Relaxed point defects in In3Te2 (R-3m)

Each is one defect in a periodic cell, named by the atoms that it adds and removes. Nearby atoms may have rearranged, and its site needn't be the most stable one. Unless it was free, the lattice is the bulk crystal's, which may come from another functional.

One interstitial N atom (In39NTe26), relaxed in r2SCAN+rVV10 with the lattice free:
66
Lattice="-6.4839 -6.2392 9.3291 -8.6452 2.4957 -9.329 -0.0001 0.0001 -27.9872" pbc="T T T"
Te -6.455 1.252 -29.935
In -8.701 0.042 -28.076
In -4.238 0.085 -28.099
Te -6.556 -1.188 -26.165
Te -2.037 -1.187 -26.165
Te -10.732 -1.252 -25.979
Te -8.607 2.466 -26.021
In -12.935 -2.495 -24.286
In -8.535 -2.563 -24.226
In -6.389 1.229 -24.22
N -4.296 -2.492 -23.077
In -6.117 -3.593 -22.47
In -4.34 -0.364 -22.47
In -15.1 -3.72 -22.334
In -10.741 -3.734 -22.33
In -8.638 -0.004 -22.334
Te -8.596 -4.976 -20.586
Te -10.778 -1.248 -20.582
Te -6.515 -1.262 -20.53
Te -2.122 -1.186 -20.53
In -6.45 1.162 -18.747
In -12.952 -2.484 -18.636
In -8.626 -2.5 -18.599
In -4.296 -2.492 -18.575
Te -10.795 -3.755 -16.678
Te -6.489 -3.778 -16.65
Te -8.596 0.031 -16.692
Te -4.313 0.05 -16.65
In -10.751 -1.233 -14.958
In -6.463 -1.248 -14.957
In -2.136 -1.237 -14.957
In -8.722 -5.025 -14.896
In -12.916 -2.512 -13.006
In -8.634 -2.529 -13.001
In -4.296 -2.492 -12.98
In -6.442 1.239 -13.004
Te -10.781 -3.766 -11.257
Te -15.105 -3.737 -11.277
Te -6.463 -3.74 -11.253
Te -8.62 0.001 -11.277
Te -4.294 0.008 -11.252
In -10.739 -1.336 -9.441
In -8.623 -4.977 -9.27
In -2.136 -1.258 -9.307
In -6.445 -1.239 -9.307
Te -12.941 -2.606 -7.507
Te -6.493 1.257 -7.363
Te -8.625 -2.472 -7.349
Te -4.296 -2.492 -7.346
In -6.463 -3.771 -5.629
In -10.761 -3.632 -5.567
In -8.673 -0.045 -5.562
In -4.321 0.024 -5.629
In -11.077 -1.022 -3.811
In -8.644 -4.956 -3.672
In -6.488 -1.256 -3.677
In -2.131 -1.212 -3.677
Te -12.897 -2.532 -1.872
Te -8.641 -2.478 -1.928
Te -4.296 -2.492 -1.947
In -15.029 -3.689 -0.089
In -6.557 -3.73 -0.112
In -10.769 -3.742 0.059
Te -8.598 -4.993 1.98
In -4.296 -2.492 2.831
In -6.473 -6.164 3.767
